Relaxed structures from a DFT study of Co substituting for Al at the Σ5 (310)[001] symmetric tilt grain boundary in θ-CuAl2

They can include metastable forms and reference structures, such as a clean host or a free molecule. Learned potentials proposed many of the starting structures, and made any amorphous part.

A periodic cell (Al111CoCu56, net moment 1.6 μB), relaxed in r2SCAN with the first 28 atoms held:
168
Lattice="9.5995 0 0 -2.3999 9.4891 0 0 0 26.7024" pbc="T T T"
Cu 1.197 1.057 0
Cu 3.603 1.057 0
Cu 5.996 1.057 0
Cu 8.403 1.057 0
Al 0 3.394 0
Al 4.8 3.394 0
Al 2.4 5.23 0
Al 7.2 5.23 0
Al 0 6.384 0
Al 4.8 6.384 0
Al 2.4 8.301 0
Al 7.2 8.301 0
Al 0 8.804 1.514
Al 4.8 8.804 1.514
Al 2.4 2.554 1.641
Al 7.2 2.554 1.641
Cu -1.173 4.744 1.987
Cu 1.174 4.744 1.987
Cu 3.627 4.744 1.987
Cu 5.973 4.744 1.987
Cu -1.173 4.744 24.716
Cu 1.174 4.744 24.716
Cu 3.627 4.744 24.716
Cu 5.973 4.744 24.716
Al 2.4 2.554 25.062
Al 7.2 2.554 25.062
Al 0 8.804 25.188
Al 4.8 8.804 25.188
Al 0 0.737 2.247
Al 4.799 0.733 2.247
Al 2.396 6.955 2.279
Al 7.198 6.953 2.278
Al -0.007 3.123 3.521
Al 4.793 3.124 3.518
Al -0.007 6.31 3.621
Al 4.795 6.312 3.621
Cu -1.202 8.572 3.79
Cu 1.189 8.574 3.8
Cu 3.597 8.572 3.796
Cu 5.989 8.575 3.792
Al 2.39 1.322 4.084
Al 7.194 1.323 4.084
Al 2.393 4.519 4.218
Al 7.194 4.521 4.217
Al 2.381 6.952 5.402
Al 7.179 6.955 5.395
Al -0.01 0.619 5.457
Al 4.79 0.618 5.469
Cu 1.185 2.86 5.738
Cu 3.583 2.858 5.727
Cu 5.987 2.866 5.728
Cu 8.384 2.859 5.741
Al -0.02 5.114 6.022
Al 4.774 5.115 6.022
Al -0.018 8.301 6.057
Al 4.777 8.306 6.056
Al 2.377 1.226 7.285
Al 7.177 1.223 7.287
Al 7.173 4.453 7.347
Al 2.376 4.444 7.352
Cu -1.227 6.698 7.641
Cu 5.962 6.702 7.644
Cu 1.176 6.689 7.655
Cu 3.562 6.692 7.653
Al 2.374 8.926 7.913
Al 7.171 8.928 7.892
Al -0.021 2.576 7.973
Al 4.779 2.604 7.953
Al -0.007 5.03 9.144
Al 4.736 5.04 9.15
Al -0.001 8.229 9.308
Al 4.73 8.231 9.319
Cu 3.564 0.977 9.502
Cu 5.988 0.991 9.502
Cu 1.176 0.947 9.56
Cu 8.375 0.95 9.565
Al 2.37 3.2 9.727
Al 7.183 3.215 9.719
Al 7.164 6.386 9.848
Al 2.37 6.615 9.975
Al 4.772 2.512 11.04
Al -0.026 2.551 11.091
Al 7.18 8.77 11.111
Co 2.412 8.98 11.176
Cu 1.205 4.763 11.339
Cu 3.544 4.743 11.358
Cu 5.987 4.742 11.366
Cu 8.342 4.758 11.354
Al 0.006 6.94 11.725
Al 4.726 6.938 11.729
Al 7.117 0.541 11.791
Al 2.44 0.557 11.786
Al -0.025 1.133 13.326
Al 4.789 1.078 13.298
Al 2.327 3.037 13.279
Al 7.217 3.034 13.301
Al 4.766 4.095 13.328
Al -0.021 4.292 13.336
Al 2.385 6.048 13.359
Al 7.165 6.051 13.359
Cu -1.224 8.39 13.361
Cu 1.191 8.366 13.385
Cu 3.576 8.35 13.417
Cu 5.988 8.374 13.362
Al 2.375 0.641 14.861
Al 7.183 0.625 14.868
Al -0.023 6.878 14.988
Al 4.782 6.859 14.997
Cu 1.203 4.68 15.341
Cu 3.551 4.661 15.315
Cu 5.997 4.666 15.304
Cu 8.347 4.683 15.333
Al -0.024 2.479 15.602
Al 4.777 2.453 15.603
Al 2.376 8.711 15.622
Al 7.181 8.71 15.602
Al 2.383 6.302 16.865
Al 7.172 6.307 16.857
Al 2.376 3.13 16.967
Al 7.174 3.135 16.965
Cu 1.181 0.878 17.141
Cu 3.572 0.878 17.147
Cu 5.984 0.881 17.148
Cu 8.373 0.877 17.141
Al -0.021 8.135 17.423
Al 4.777 8.133 17.421
Al -0.027 4.943 17.566
Al 4.777 4.941 17.551
Al -0.013 2.511 18.727
Al 4.789 2.512 18.73
Al 2.379 8.848 18.817
Al 7.175 8.85 18.816
Cu -1.218 6.62 19.08
Cu 1.179 6.615 19.082
Cu 3.582 6.614 19.082
Cu 5.979 6.611 19.074
Al 2.387 4.372 19.346
Al 7.191 4.372 19.345
Al 2.384 1.166 19.404
Al 7.186 1.165 19.407
Al -0.009 8.256 20.647
Al 4.79 8.254 20.643
Al -0.014 5.047 20.698
Al 4.787 5.046 20.698
Cu 1.195 2.805 20.968
Cu 3.594 2.801 20.965
Cu 5.995 2.806 20.969
Cu 8.392 2.802 20.966
Al -0.003 0.57 21.234
Al 4.799 0.57 21.233
Al 2.388 6.911 21.321
Al 7.188 6.912 21.318
Al 2.399 4.475 22.485
Al 7.199 4.477 22.484
Al 2.397 1.29 22.627
Al 7.197 1.291 22.629
Cu -1.196 8.547 22.909
Cu 1.195 8.548 22.912
Cu 3.605 8.546 22.909
Cu 5.994 8.547 22.911
Al 0.002 6.291 23.077
Al 4.801 6.289 23.076
Al -0.003 3.109 23.184
Al 4.797 3.108 23.185
Al 2.399 6.942 24.431
Al 7.2 6.944 24.431
Al 0.003 0.718 24.454
Al 4.803 0.717 24.454

A periodic cell (Al111CoCu56), relaxed in r2SCAN with the first 28 atoms held:
168
Lattice="9.5995 0 0 -2.3999 9.4891 0 0 0 26.7024" pbc="T T T"
Cu 1.197 1.057 0
Cu 3.603 1.057 0
Cu 5.996 1.057 0
Cu 8.403 1.057 0
Al 0 3.394 0
Al 4.8 3.394 0
Al 2.4 5.23 0
Al 7.2 5.23 0
Al 0 6.384 0
Al 4.8 6.384 0
Al 2.4 8.301 0
Al 7.2 8.301 0
Al 0 8.804 1.514
Al 4.8 8.804 1.514
Al 2.4 2.554 1.641
Al 7.2 2.554 1.641
Cu -1.173 4.744 1.987
Cu 1.174 4.744 1.987
Cu 3.627 4.744 1.987
Cu 5.973 4.744 1.987
Cu -1.173 4.744 24.716
Cu 1.174 4.744 24.716
Cu 3.627 4.744 24.716
Cu 5.973 4.744 24.716
Al 2.4 2.554 25.062
Al 7.2 2.554 25.062
Al 0 8.804 25.188
Al 4.8 8.804 25.188
Al 0.003 0.727 2.251
Al 4.798 0.725 2.251
Al 2.4 6.953 2.279
Al 7.196 6.95 2.279
Al -0.002 3.116 3.527
Al 4.795 3.117 3.53
Al -0.001 6.298 3.632
Al 4.797 6.298 3.631
Cu -1.199 8.559 3.799
Cu 1.193 8.561 3.805
Cu 3.6 8.561 3.808
Cu 5.991 8.561 3.803
Al 2.401 1.309 4.088
Al 7.196 1.31 4.087
Al 2.398 4.5 4.225
Al 7.197 4.501 4.225
Al 2.386 6.931 5.409
Al 7.185 6.936 5.406
Al -0.006 0.593 5.474
Al 4.793 0.592 5.488
Cu 1.195 2.833 5.745
Cu 8.389 2.831 5.744
Cu 3.592 2.833 5.754
Cu 5.991 2.835 5.751
Al -0.013 5.081 6.03
Al 4.785 5.083 6.03
Al -0.014 8.284 6.07
Al 4.786 8.278 6.079
Al 2.391 1.2 7.315
Al 7.178 1.199 7.315
Al 2.381 4.408 7.372
Al 7.184 4.405 7.373
Cu -1.221 6.655 7.65
Cu 3.579 6.646 7.663
Cu 5.975 6.64 7.661
Cu 1.179 6.658 7.654
Al 2.38 8.895 7.919
Al 7.175 8.883 7.892
Al -0.017 2.551 7.981
Al 4.786 2.561 8.002
Al -0.025 4.989 9.165
Al 4.771 4.986 9.228
Al -0.023 8.176 9.302
Al 4.773 8.175 9.309
Cu 1.178 0.913 9.555
Cu 3.571 0.935 9.597
Cu 5.981 0.935 9.594
Cu 8.375 0.917 9.555
Al 2.385 3.191 9.76
Al 7.168 3.192 9.757
Al 2.395 6.338 9.899
Al 7.155 6.328 9.891
Al -0.027 2.515 11.073
Al 4.775 2.561 11.095
Al 7.172 8.73 11.097
Al 2.374 8.754 11.109
Cu 1.202 4.714 11.388
Cu 8.344 4.712 11.388
Cu 3.564 4.71 11.502
Cu 5.98 4.709 11.5
Al -0.025 6.892 11.735
Al 4.777 6.886 11.746
Al 2.335 0.612 11.831
Al 7.216 0.605 11.825
Al 4.777 1.113 13.353
Al -0.023 1.173 13.354
Al 2.458 3.119 13.361
Al 7.087 3.12 13.35
Co 4.773 3.428 13.352
Al -0.028 4.111 13.354
Al 2.386 6.081 13.351
Al 7.158 6.07 13.351
Cu -1.238 8.391 13.353
Cu 1.174 8.405 13.353
Cu 3.574 8.405 13.352
Cu 5.986 8.394 13.351
Al 2.333 0.612 14.875
Al 7.212 0.604 14.88
Al -0.026 6.893 14.971
Al 4.776 6.887 14.959
Cu 3.563 4.714 15.203
Cu 5.978 4.708 15.203
Cu 1.201 4.716 15.317
Cu 8.343 4.714 15.319
Al -0.028 2.517 15.634
Al 4.769 2.561 15.611
Al 7.17 8.732 15.608
Al 2.369 8.756 15.596
Al 2.391 6.339 16.808
Al 7.153 6.328 16.816
Al 2.378 3.188 16.944
Al 7.164 3.192 16.95
Cu 1.174 0.914 17.147
Cu 3.567 0.934 17.11
Cu 5.977 0.935 17.109
Cu 8.37 0.917 17.151
Al -0.024 8.178 17.405
Al 4.774 8.177 17.396
Al -0.027 4.989 17.541
Al 4.77 4.985 17.478
Al -0.021 2.551 18.722
Al 4.786 2.56 18.701
Al 2.376 8.895 18.786
Al 7.17 8.883 18.813
Cu 3.577 6.646 19.041
Cu 5.973 6.639 19.045
Cu -1.223 6.657 19.057
Cu 1.177 6.657 19.051
Al 2.382 4.407 19.33
Al 7.185 4.405 19.332
Al 2.385 1.2 19.388
Al 7.174 1.196 19.39
Al -0.013 8.286 20.633
Al 4.787 8.278 20.626
Al -0.018 5.082 20.675
Al 4.78 5.083 20.676
Cu 3.589 2.831 20.947
Cu 1.193 2.834 20.958
Cu 5.989 2.835 20.953
Cu 8.387 2.83 20.958
Al -0.007 0.593 21.23
Al 4.796 0.59 21.215
Al 2.385 6.93 21.296
Al 7.184 6.935 21.299
Al 2.397 4.501 22.478
Al 7.198 4.501 22.478
Al 2.395 1.307 22.613
Al 7.191 1.308 22.617
Cu -1.197 8.559 22.903
Cu 1.194 8.562 22.901
Cu 3.602 8.559 22.895
Cu 5.992 8.56 22.904
Al 0.001 6.298 23.072
Al 4.801 6.298 23.071
Al -0.005 3.12 23.175
Al 4.795 3.12 23.172
Al 7.198 6.949 24.425
Al 2.401 6.95 24.424
Al 0.004 0.727 24.451
Al 4.802 0.726 24.45

A periodic cell (Al111CoCu56, net moment 0.3 μB), relaxed in r2SCAN with the first 28 atoms held:
168
Lattice="9.5995 0 0 -2.3999 9.4891 0 0 0 26.7024" pbc="T T T"
Cu 1.197 1.057 0
Cu 3.603 1.057 0
Cu 5.996 1.057 0
Cu 8.403 1.057 0
Al 0 3.394 0
Al 4.8 3.394 0
Al 2.4 5.23 0
Al 7.2 5.23 0
Al 0 6.384 0
Al 4.8 6.384 0
Al 2.4 8.301 0
Al 7.2 8.301 0
Al 0 8.804 1.514
Al 4.8 8.804 1.514
Al 2.4 2.554 1.641
Al 7.2 2.554 1.641
Cu -1.173 4.744 1.987
Cu 1.174 4.744 1.987
Cu 3.627 4.744 1.987
Cu 5.973 4.744 1.987
Cu -1.173 4.744 24.716
Cu 1.174 4.744 24.716
Cu 3.627 4.744 24.716
Cu 5.973 4.744 24.716
Al 2.4 2.554 25.062
Al 7.2 2.554 25.062
Al 0 8.804 25.188
Al 4.8 8.804 25.188
Al 0.003 0.729 2.248
Al 4.8 0.727 2.249
Al 7.201 6.949 2.279
Al 2.4 6.95 2.279
Al -0.001 3.118 3.527
Al 4.796 3.117 3.524
Al -0.002 6.302 3.625
Al 4.798 6.301 3.625
Cu -1.197 8.563 3.796
Cu 1.194 8.563 3.797
Cu 3.602 8.562 3.799
Cu 5.993 8.562 3.797
Al 2.397 1.311 4.085
Al 7.199 1.308 4.085
Al 2.397 4.502 4.223
Al 7.197 4.497 4.222
Al 2.389 6.938 5.398
Al 7.19 6.931 5.392
Al -0.003 0.593 5.473
Al 4.794 0.596 5.474
Cu 1.194 2.835 5.748
Cu 3.592 2.833 5.738
Cu 5.996 2.829 5.743
Cu 8.391 2.829 5.75
Al -0.008 5.082 6.016
Al 4.793 5.078 6.017
Al -0.012 8.274 6.062
Al 4.792 8.285 6.065
Al 2.383 1.191 7.3
Al 7.17 1.192 7.317
Al 2.394 4.41 7.36
Al 7.187 4.399 7.371
Cu -1.214 6.642 7.638
Cu 5.986 6.648 7.634
Cu 3.58 6.661 7.638
Cu 1.185 6.654 7.658
Al 2.375 8.901 7.908
Al 7.179 8.884 7.892
Al -0.018 2.536 7.985
Al 4.781 2.543 7.98
Al 4.772 4.985 9.142
Al -0.016 4.974 9.168
Al -0.02 8.182 9.298
Al 4.769 8.187 9.267
Cu 1.175 0.898 9.567
Cu 3.566 0.937 9.562
Cu 5.958 0.939 9.601
Cu 8.349 0.908 9.571
Al 2.403 3.159 9.738
Al 7.148 3.154 9.77
Al 7.181 6.329 9.861
Al 2.377 6.414 9.899
Al -0.024 2.484 11.048
Al 7.105 8.734 11.107
Al 2.316 8.864 11.203
Cu 3.547 4.709 11.331
Al 4.729 2.408 11.383
Cu 1.199 4.684 11.381
Cu 5.994 4.689 11.351
Cu 8.351 4.677 11.428
Al -0.086 6.861 11.69
Al 4.706 6.95 11.685
Al 2.315 0.588 11.85
Al 7.073 0.708 11.895
Al -0.126 1.125 13.353
Co 4.166 1.076 13.35
Al 2.627 3.027 13.353
Al 7.031 3.129 13.351
Al 0.041 3.928 13.353
Al 4.767 4.597 13.353
Al 2.314 6.02 13.351
Al 7.16 6.075 13.352
Cu 1.089 8.231 13.352
Cu -1.318 8.366 13.352
Cu 3.48 8.441 13.355
Cu 5.886 8.411 13.352
Al 7.072 0.704 14.813
Al 2.315 0.585 14.856
Al -0.091 6.86 15.013
Al 4.707 6.948 15.021
Al 4.724 2.406 15.322
Cu 1.196 4.684 15.324
Cu 8.348 4.677 15.274
Cu 3.543 4.712 15.373
Cu 5.99 4.685 15.355
Al 2.311 8.864 15.504
Al 7.105 8.731 15.598
Al -0.026 2.485 15.658
Al 7.179 6.326 16.845
Al 2.372 6.411 16.808
Al 7.143 3.153 16.939
Al 2.396 3.156 16.966
Cu 1.171 0.896 17.135
Cu 3.562 0.936 17.142
Cu 5.954 0.937 17.104
Cu 8.345 0.907 17.133
Al -0.02 8.18 17.405
Al 4.77 8.187 17.439
Al -0.022 4.974 17.537
Al 4.769 4.983 17.564
Al -0.019 2.535 18.718
Al 4.778 2.543 18.722
Al 2.368 8.898 18.796
Al 7.174 8.882 18.812
Cu 1.182 6.651 19.047
Cu -1.216 6.644 19.066
Cu 5.983 6.645 19.072
Cu 3.578 6.661 19.067
Al 2.394 4.408 19.342
Al 7.19 4.4 19.337
Al 2.379 1.189 19.404
Al 7.167 1.189 19.388
Al -0.011 8.273 20.641
Al 4.792 8.282 20.639
Al -0.013 5.081 20.687
Al 4.788 5.077 20.689
Cu 1.193 2.834 20.955
Cu 3.591 2.829 20.963
Cu 5.995 2.828 20.961
Cu 8.39 2.826 20.953
Al -0.001 0.591 21.229
Al 4.796 0.593 21.229
Al 2.387 6.934 21.307
Al 7.189 6.926 21.312
Al 2.397 4.5 22.479
Al 7.199 4.494 22.481
Al 2.393 1.308 22.618
Al 7.195 1.307 22.619
Cu -1.197 8.56 22.906
Cu 1.195 8.562 22.908
Cu 3.603 8.56 22.903
Cu 5.994 8.562 22.907
Al 0.001 6.3 23.076
Al 4.801 6.3 23.075
Al -0.002 3.12 23.176
Al 4.796 3.119 23.177
Al 2.401 6.948 24.424
Al 7.2 6.948 24.425
Al 0.003 0.729 24.453
Al 4.802 0.725 24.453

A slab (Al111CoCu56, net moment 1.6 μB), relaxed in r2SCAN with the first 28 atoms held:
168
Lattice="9.5995 0 0 -2.3999 9.4891 0 0 0 38.23" pbc="T T F"
Cu -1.171 4.779 16.171
Cu 1.175 4.779 16.171
Cu 3.628 4.779 16.171
Cu 5.974 4.779 16.171
Al 2.402 2.585 16.505
Al 7.201 2.585 16.505
Al 0.002 8.845 16.641
Al 4.801 8.845 16.641
Al 0.002 6.408 18.136
Al 4.801 6.408 18.136
Cu 1.198 1.093 18.152
Cu 3.605 1.093 18.152
Cu 5.998 1.093 18.152
Cu 8.405 1.093 18.152
Al 0.002 3.423 18.158
Al 4.801 3.423 18.158
Al 2.402 5.254 18.166
Al 7.201 5.254 18.166
Al 2.402 8.339 18.163
Al 7.201 8.339 18.163
Al 0.002 8.835 19.67
Al 4.801 8.835 19.67
Al 2.402 2.576 19.808
Al 7.201 2.576 19.808
Cu -1.171 4.767 20.154
Cu 1.176 4.767 20.154
Cu 3.628 4.767 20.154
Cu 5.975 4.767 20.154
Al 2.413 0.143 6.518
Al 7.213 0.142 6.518
Al 0.012 6.917 6.59
Al 4.812 6.916 6.591
Cu -1.176 4.749 6.791
Cu 1.204 4.749 6.789
Cu 3.623 4.749 6.793
Cu 6.004 4.749 6.789
Al 2.414 8.763 7.139
Al 7.215 8.763 7.139
Al 0.013 2.617 7.182
Al 4.811 2.617 7.183
Al 2.41 3.215 8.348
Al 7.21 3.215 8.347
Al 2.414 6.343 8.287
Al 7.215 6.342 8.287
Cu 1.215 0.979 8.628
Cu 3.606 0.979 8.628
Cu 6.015 0.979 8.627
Cu 8.406 0.979 8.627
Al 0.018 5.066 9.021
Al 4.818 5.065 9.022
Al 0.012 8.248 8.976
Al 4.812 8.248 8.977
Al 0.006 2.604 10.166
Al 4.806 2.603 10.167
Al 2.412 8.93 10.276
Al 7.211 8.93 10.276
Cu -1.189 6.697 10.547
Cu 1.218 6.698 10.548
Cu 3.611 6.697 10.547
Cu 6.018 6.698 10.548
Al 2.412 4.451 10.759
Al 7.212 4.451 10.758
Al 2.407 1.226 10.88
Al 7.207 1.226 10.88
Al 0.008 5.128 12.143
Al 4.808 5.127 12.143
Al 0.009 8.323 12.115
Al 4.809 8.324 12.115
Cu 1.206 2.885 12.4
Cu 3.603 2.886 12.403
Cu 6.006 2.886 12.399
Cu 8.403 2.886 12.403
Al 0.005 0.637 12.689
Al 4.804 0.637 12.688
Al 2.413 6.974 12.778
Al 7.212 6.974 12.778
Al 2.401 4.54 13.942
Al 7.2 4.54 13.943
Al 2.404 1.35 14.064
Al 7.203 1.35 14.064
Cu -1.193 8.602 14.37
Cu 1.201 8.6 14.368
Cu 3.606 8.602 14.369
Cu 6.001 8.6 14.368
Al 0.002 6.339 14.54
Al 4.802 6.339 14.541
Al 0.004 3.156 14.627
Al 4.803 3.156 14.627
Al -0.001 0.77 15.909
Al 4.8 0.771 15.908
Al 2.402 6.984 15.893
Al 7.201 6.984 15.892
Al 0 0.75 20.408
Al 4.803 0.751 20.406
Al 2.403 6.971 20.436
Al 7.2 6.972 20.434
Al 0.005 3.141 21.681
Al 4.805 3.141 21.679
Al 0.002 6.323 21.79
Al 4.801 6.321 21.792
Cu -1.193 8.58 21.952
Cu 1.201 8.583 21.951
Cu 3.607 8.585 21.954
Cu 5.998 8.581 21.961
Al 2.401 1.329 22.242
Al 7.204 1.331 22.24
Al 2.401 4.532 22.38
Al 7.201 4.53 22.384
Al 0.005 0.617 23.625
Al 4.806 0.619 23.625
Al 2.414 6.956 23.555
Al 7.205 6.951 23.563
Cu 1.205 2.862 23.898
Cu 3.604 2.864 23.892
Cu 6.007 2.858 23.898
Cu 8.401 2.858 23.898
Al 0 5.106 24.178
Al 4.809 5.113 24.183
Al 0.004 8.292 24.205
Al 4.804 8.308 24.222
Al 2.409 1.214 25.42
Al 7.205 1.226 25.461
Al 2.409 4.44 25.521
Al 7.206 4.429 25.538
Cu -1.189 6.677 25.809
Cu 1.208 6.681 25.794
Cu 3.61 6.686 25.807
Cu 6.009 6.682 25.817
Al 0.006 2.6 26.133
Al 4.804 2.604 26.129
Al 2.42 8.922 26.054
Al 7.193 8.916 26.055
Al 0.008 5.023 27.333
Al 4.813 5.026 27.334
Al 0.023 8.222 27.457
Al 4.798 8.232 27.474
Cu 1.21 0.955 27.643
Cu 3.606 0.967 27.641
Cu 6.013 0.999 27.712
Cu 8.396 0.987 27.711
Al 2.405 3.206 27.901
Al 7.205 3.226 27.956
Al 2.41 6.397 28.036
Al 7.207 6.361 28.046
Al 2.409 8.843 29.193
Al 7.209 8.833 29.18
Al 0.058 2.525 29.251
Al 4.748 2.528 29.263
Cu 1.216 4.754 29.526
Cu 3.605 4.767 29.536
Cu -1.185 4.734 29.598
Cu 5.993 4.745 29.6
Al 2.41 0.618 29.91
Al 0.03 6.947 29.858
Al 4.771 6.996 29.893
Al 7.194 0.778 30.031
Co 2.413 2.891 30.807
Al 7.191 6.423 30.979
Al 2.414 6.261 31.139
Al 7.21 3.229 31.252
Cu 1.219 8.43 31.418
Cu -1.188 8.485 31.406
Cu 3.573 8.561 31.411
Cu 6.027 8.599 31.394
Al 0.23 1.218 31.661
Al 4.553 1.191 31.665
Al 0.22 3.896 31.652
Al 4.604 3.888 31.665

A slab (Al111CoCu56, net moment 1.3 μB), relaxed in r2SCAN with the first 28 atoms held:
168
Lattice="9.5995 0 0 -2.3999 9.4891 0 0 0 38.23" pbc="T T F"
Cu -1.171 4.779 16.171
Cu 1.175 4.779 16.171
Cu 3.628 4.779 16.171
Cu 5.974 4.779 16.171
Al 2.402 2.585 16.505
Al 7.201 2.585 16.505
Al 0.002 8.845 16.641
Al 4.801 8.845 16.641
Al 0.002 6.408 18.136
Al 4.801 6.408 18.136
Cu 1.198 1.093 18.152
Cu 3.605 1.093 18.152
Cu 5.998 1.093 18.152
Cu 8.405 1.093 18.152
Al 0.002 3.423 18.158
Al 4.801 3.423 18.158
Al 2.402 5.254 18.166
Al 7.201 5.254 18.166
Al 2.402 8.339 18.163
Al 7.201 8.339 18.163
Al 0.002 8.835 19.67
Al 4.801 8.835 19.67
Al 2.402 2.576 19.808
Al 7.201 2.576 19.808
Cu -1.171 4.767 20.154
Cu 1.176 4.767 20.154
Cu 3.628 4.767 20.154
Cu 5.975 4.767 20.154
Al 2.414 0.142 6.519
Al 7.214 0.142 6.519
Al 0.007 6.917 6.592
Al 4.807 6.917 6.591
Cu -1.18 4.749 6.793
Cu 3.62 4.749 6.792
Cu 1.2 4.75 6.79
Cu 6 4.75 6.789
Al 2.416 8.763 7.142
Al 7.215 8.763 7.142
Al 0.009 2.618 7.185
Al 4.808 2.618 7.184
Al 2.407 3.215 8.348
Al 7.207 3.215 8.348
Al 2.411 6.342 8.288
Al 7.211 6.342 8.288
Cu 1.214 0.98 8.628
Cu 3.604 0.979 8.629
Cu 6.014 0.98 8.628
Cu 8.404 0.979 8.629
Al 0.015 5.065 9.023
Al 4.814 5.065 9.022
Al 0.011 8.249 8.977
Al 4.811 8.248 8.977
Al 0.003 2.603 10.167
Al 4.803 2.604 10.167
Al 2.411 8.931 10.276
Al 7.21 8.93 10.276
Cu -1.191 6.698 10.547
Cu 1.216 6.698 10.548
Cu 3.609 6.698 10.547
Cu 6.015 6.698 10.548
Al 2.41 4.451 10.759
Al 7.21 4.451 10.759
Al 2.406 1.225 10.881
Al 7.205 1.224 10.882
Al 0.006 5.127 12.143
Al 4.806 5.128 12.144
Al 0.007 8.323 12.116
Al 4.807 8.322 12.116
Cu 1.205 2.886 12.399
Cu 3.601 2.886 12.404
Cu 6.005 2.886 12.4
Cu 8.401 2.885 12.404
Al 0.003 0.637 12.688
Al 4.802 0.637 12.688
Al 2.411 6.974 12.778
Al 7.211 6.974 12.778
Al 2.399 4.54 13.942
Al 7.2 4.54 13.943
Al 2.401 1.35 14.064
Al 7.202 1.35 14.064
Cu -1.194 8.602 14.369
Cu 1.2 8.601 14.368
Cu 3.605 8.603 14.37
Cu 6 8.6 14.368
Al 0.002 6.339 14.539
Al 4.801 6.339 14.54
Al 0.003 3.156 14.627
Al 4.802 3.157 14.627
Al -0.001 0.771 15.908
Al 4.799 0.772 15.908
Al 2.401 6.984 15.892
Al 7.201 6.984 15.893
Al 0 0.752 20.403
Al 4.802 0.756 20.409
Al 2.403 6.972 20.431
Al 7.202 6.973 20.433
Al 0.006 3.137 21.674
Al 4.807 3.146 21.691
Al 0.003 6.327 21.781
Al 4.801 6.321 21.79
Cu -1.192 8.587 21.95
Cu 1.201 8.584 21.951
Cu 3.607 8.582 21.952
Cu 6 8.583 21.957
Al 2.408 1.333 22.247
Al 7.201 1.331 22.249
Al 2.405 4.534 22.381
Al 7.199 4.538 22.386
Al 0.008 0.63 23.617
Al 4.806 0.622 23.619
Al 2.413 6.952 23.56
Al 7.209 6.959 23.561
Cu 1.21 2.872 23.884
Cu 3.609 2.872 23.913
Cu 6.006 2.87 23.919
Cu 8.403 2.874 23.883
Al 0.008 5.112 24.179
Al 4.807 5.112 24.186
Al 0.008 8.298 24.208
Al 4.804 8.29 24.213
Al 2.405 1.223 25.413
Al 7.218 1.219 25.411
Al 2.396 4.409 25.571
Al 7.224 4.419 25.575
Cu -1.187 6.685 25.798
Cu 1.212 6.671 25.795
Cu 3.617 6.656 25.815
Cu 6.008 6.67 25.811
Al 2.409 8.901 26.023
Al 7.213 8.925 26.034
Al 0.008 2.642 26.11
Al 4.807 2.598 26.159
Al 0.011 5.032 27.341
Al 4.816 5.007 27.39
Al 0.011 8.25 27.422
Al 4.821 8.263 27.409
Cu 1.217 1.024 27.632
Cu 3.61 0.959 27.627
Cu 6.013 0.963 27.622
Cu 8.41 1.027 27.629
Al 2.528 3.221 28.015
Al 7.102 3.217 28.009
Al 2.397 6.411 28.033
Al 7.224 6.418 28.026
Co 4.815 2.687 29.071
Al 2.417 8.882 29.135
Al 7.212 8.886 29.14
Al 0.01 2.596 29.185
Cu -1.182 4.81 29.58
Cu 1.21 4.809 29.592
Cu 3.618 4.879 29.602
Cu 6.009 4.865 29.588
Al 7.214 0.724 29.849
Al 2.415 0.715 29.852
Al 0.018 7.035 29.863
Al 4.811 7.083 29.851
Al 2.493 3.121 31.02
Al 7.142 3.128 31.023
Al 2.421 6.49 31.035
Al 7.203 6.461 31.032
Al 4.808 1.399 31.278
Cu -1.194 8.599 31.364
Cu 1.231 8.644 31.363
Cu 6.025 8.619 31.368
Cu 3.599 8.664 31.372
Al 0.025 1.272 31.577
Al 0.017 3.931 31.661
Al 4.818 4.091 31.665
